Relaxed structures from a DFT study of MeOH adsorbed on GaN(0001), with NH2 on three in four of the top Ga atoms and NH3 on the rest

They can include metastable forms and reference structures, such as a clean host or a free molecule. Learned potentials proposed many of the starting structures, and made any amorphous part.

A slab (CGa48H40N60O), relaxed in r2SCAN+rVV10 with the first 57 atoms held:
150
Lattice="11.0056 0 0 -5.5028 9.5311 0 0 0 29" pbc="T T F"
H 1.828 0.011 5
H -0.904 1.588 5
H 1.828 3.165 5
H 7.331 3.188 5
H 4.598 4.766 5
H 7.33 6.342 5
H 1.827 6.365 5
H -0.904 7.942 5
H 1.828 9.52 5
N 7.339 0.003 6.02
N 4.586 1.588 5.954
N 10.085 1.588 6.02
N 1.836 3.18 6.02
N 7.339 3.174 6.02
N -0.917 4.766 5.954
N 4.582 4.766 6.02
N -3.667 6.357 6.02
N 1.836 6.351 6.02
N -0.921 7.942 6.02
N 4.586 7.943 5.954
N -3.667 9.528 6.02
Ga 3.708 0.068 6.603
Ga 0.917 1.588 6.64
Ga 6.341 1.589 6.604
Ga 3.708 3.109 6.603
Ga -1.795 3.245 6.604
Ga 0.839 4.766 6.603
Ga 6.42 4.766 6.64
Ga -1.795 6.286 6.603
Ga 3.708 6.422 6.603
Ga 0.917 7.943 6.64
Ga 6.342 7.943 6.603
Ga 3.708 9.463 6.604
N 3.668 0 8.56
N 9.171 0 8.56
N 0.917 1.589 8.56
N 6.42 1.589 8.56
N -1.834 3.177 8.56
N 3.668 3.177 8.56
N 0.917 4.766 8.56
N 6.42 4.766 8.56
N -1.834 6.354 8.56
N 3.668 6.354 8.56
N -4.586 7.943 8.56
N 0.917 7.943 8.56
Ga 1.834 0 9.198
Ga 7.337 0 9.198
Ga -0.917 1.589 9.198
Ga 4.586 1.589 9.198
Ga 1.834 3.177 9.198
Ga 7.337 3.177 9.198
Ga -0.917 4.766 9.198
Ga 4.586 4.766 9.198
Ga -3.668 6.354 9.198
Ga 1.834 6.354 9.198
Ga -0.917 7.943 9.198
Ga 4.586 7.943 9.198
N 1.836 0.004 11.144
N -0.911 1.587 11.137
N 4.586 1.587 11.147
N 1.829 3.172 11.136
N 7.337 3.182 11.139
N -0.92 4.766 11.146
N 4.593 4.766 11.136
N 1.831 6.361 11.136
N 7.334 6.353 11.144
N -0.915 7.94 11.144
N 4.588 7.944 11.145
N 1.829 9.529 11.139
Ga 9.166 0.005 11.779
Ga 0.917 1.587 11.804
Ga 6.426 1.592 11.784
Ga 3.663 3.183 11.775
Ga 9.171 3.169 11.783
Ga 0.922 4.767 11.777
Ga 6.422 4.766 11.804
Ga 3.666 6.349 11.775
Ga -1.839 6.356 11.793
Ga -4.58 7.946 11.79
Ga 0.915 7.944 11.804
Ga -1.833 9.525 11.793
N 9.159 0.006 13.719
N 0.919 1.585 13.743
N 6.428 1.599 13.73
N 3.66 3.188 13.71
N 9.173 3.161 13.726
N 0.925 4.769 13.714
N 6.422 4.766 13.744
N 3.664 6.347 13.713
N -1.844 6.351 13.746
N 0.915 7.946 13.743
N -4.582 7.953 13.742
N -1.825 9.524 13.746
Ga 4.585 1.604 14.286
Ga -0.91 4.755 14.288
Ga 4.574 7.942 14.28
Ga 1.845 0.012 14.409
Ga 7.325 0.005 14.389
Ga -0.91 1.576 14.398
Ga 1.831 3.181 14.392
Ga 7.345 3.188 14.404
Ga 4.583 4.765 14.387
Ga 1.836 6.356 14.39
Ga 7.321 6.356 14.405
Ga -0.908 7.93 14.414
N 7.294 0.012 16.321
N 1.99 0.159 16.308
N 10.106 1.412 16.313
N 4.603 1.746 16.268
N 1.722 3.199 16.303
N 7.476 3.263 16.317
N -0.852 4.655 16.278
N 4.611 4.671 16.299
N 1.888 6.448 16.304
N 7.115 6.398 16.307
N -0.87 7.705 16.307
N 4.504 7.918 16.274
H 4.636 2.76 16.509
H -0.005 4.107 16.535
H 8.192 0.384 16.629
H 5.421 1.269 16.644
H 1.837 2.223 16.588
H -1.718 4.189 16.594
H 5.407 5.242 16.59
H 0.973 6.828 16.568
H 5.301 7.372 16.617
H 3.619 7.455 16.55
H 1.842 8.558 16.585
H 4.537 8.896 16.6
H 3.756 1.328 16.661
H -0.05 1.835 16.677
H 9.372 1.991 16.711
H 7.409 2.327 16.709
H 2.532 3.657 16.71
H 6.66 3.734 16.698
H 3.814 5.157 16.698
H 1.881 5.519 16.715
H -0.774 5.604 16.653
H -3.636 7.289 16.715
H -1.769 7.393 16.654
H -2.818 9.072 16.709
H 1.136 0.068 16.845
H 7.593 5.667 16.823
H -0.576 8.478 16.899
H 6.335 0.134 17.898
O 5.673 0.083 18.625
H 0.663 7.615 18.993
C 0.576 8.582 19.507
H 1.534 8.808 19.987
H -0.184 8.492 20.283

A slab (CGa48H40N60O), relaxed in r2SCAN+rVV10 with the first 57 atoms held:
150
Lattice="11.0056 0 0 -5.5028 9.5311 0 0 0 29" pbc="T T F"
H 1.828 0.011 5
H -0.904 1.588 5
H 1.828 3.165 5
H 7.331 3.188 5
H 4.598 4.766 5
H 7.33 6.342 5
H 1.827 6.365 5
H -0.904 7.942 5
H 1.828 9.52 5
N 7.339 0.003 6.02
N 4.586 1.588 5.954
N 10.085 1.588 6.02
N 1.836 3.18 6.02
N 7.339 3.174 6.02
N -0.917 4.766 5.954
N 4.582 4.766 6.02
N -3.667 6.357 6.02
N 1.836 6.351 6.02
N -0.921 7.942 6.02
N 4.586 7.943 5.954
N -3.667 9.528 6.02
Ga 3.708 0.068 6.603
Ga 0.917 1.588 6.64
Ga 6.341 1.589 6.604
Ga 3.708 3.109 6.603
Ga -1.795 3.245 6.604
Ga 0.839 4.766 6.603
Ga 6.42 4.766 6.64
Ga -1.795 6.286 6.603
Ga 3.708 6.422 6.603
Ga 0.917 7.943 6.64
Ga 6.342 7.943 6.603
Ga 3.708 9.463 6.604
N 3.668 0 8.56
N 9.171 0 8.56
N 0.917 1.589 8.56
N 6.42 1.589 8.56
N -1.834 3.177 8.56
N 3.668 3.177 8.56
N 0.917 4.766 8.56
N 6.42 4.766 8.56
N -1.834 6.354 8.56
N 3.668 6.354 8.56
N -4.586 7.943 8.56
N 0.917 7.943 8.56
Ga 1.834 0 9.198
Ga 7.337 0 9.198
Ga -0.917 1.589 9.198
Ga 4.586 1.589 9.198
Ga 1.834 3.177 9.198
Ga 7.337 3.177 9.198
Ga -0.917 4.766 9.198
Ga 4.586 4.766 9.198
Ga -3.668 6.354 9.198
Ga 1.834 6.354 9.198
Ga -0.917 7.943 9.198
Ga 4.586 7.943 9.198
N 1.836 0.004 11.145
N -0.911 1.586 11.137
N 4.586 1.586 11.146
N 1.831 3.172 11.137
N 7.337 3.183 11.137
N -0.919 4.766 11.147
N 4.592 4.765 11.136
N 1.831 6.359 11.137
N 7.333 6.355 11.143
N -0.915 7.941 11.144
N 4.587 7.944 11.146
N 1.83 9.527 11.137
Ga 9.165 0.005 11.782
Ga 0.916 1.588 11.804
Ga 6.428 1.592 11.781
Ga 3.666 3.182 11.777
Ga 9.171 3.168 11.781
Ga 0.923 4.766 11.778
Ga 6.421 4.766 11.802
Ga 3.666 6.349 11.777
Ga -1.84 6.357 11.79
Ga -4.583 7.947 11.791
Ga 0.917 7.943 11.804
Ga -1.833 9.526 11.792
N 9.159 0.007 13.722
N 0.917 1.588 13.745
N 6.433 1.598 13.721
N 3.664 3.185 13.716
N 9.173 3.16 13.721
N 0.924 4.764 13.72
N 6.422 4.768 13.741
N 3.663 6.346 13.714
N -1.847 6.353 13.741
N 0.915 7.942 13.744
N -4.586 7.955 13.743
N -1.825 9.524 13.746
Ga 4.594 1.601 14.286
Ga -0.914 4.754 14.28
Ga 4.569 7.942 14.287
Ga 1.843 0.012 14.403
Ga 7.327 0.001 14.397
Ga -0.913 1.579 14.404
Ga 1.832 3.18 14.39
Ga 7.344 3.188 14.395
Ga 4.586 4.765 14.392
Ga 1.837 6.355 14.395
Ga 7.319 6.357 14.405
Ga -0.91 7.926 14.406
N 7.19 0.066 16.31
N 1.994 0.16 16.304
N 10.118 1.414 16.312
N 4.693 1.677 16.279
N 1.853 3.163 16.316
N 7.475 3.301 16.305
N -0.926 4.696 16.265
N 4.624 4.677 16.305
N 1.907 6.409 16.306
N 7.115 6.418 16.304
N -0.846 7.731 16.309
N 4.464 7.941 16.277
H 1.96 2.164 16.531
H 3.576 7.473 16.543
H 5.546 1.16 16.564
H 4.744 2.676 16.551
H 2.743 3.562 16.612
H -0.136 4.147 16.611
H -1.812 4.244 16.561
H 5.422 5.254 16.582
H -0.845 5.652 16.625
H 1.008 6.795 16.604
H 5.255 7.407 16.648
H 4.485 8.926 16.59
H 8.045 0.456 16.7
H 3.853 1.26 16.682
H -0.022 1.782 16.692
H 7.436 2.377 16.725
H 6.65 3.764 16.675
H 3.833 5.177 16.701
H 1.893 5.464 16.683
H -3.656 7.321 16.698
H -1.742 7.509 16.724
H 1.675 8.649 16.678
H -2.814 9.066 16.693
H 1.144 0.062 16.847
H 9.412 1.994 16.755
H 7.599 5.705 16.837
H -0.441 8.505 16.825
H 1.009 3.353 17.956
O 0.464 3.402 18.773
H 0.464 5.496 18.869
C 0.786 4.609 19.434
H 1.862 4.703 19.627
H 0.267 4.611 20.392
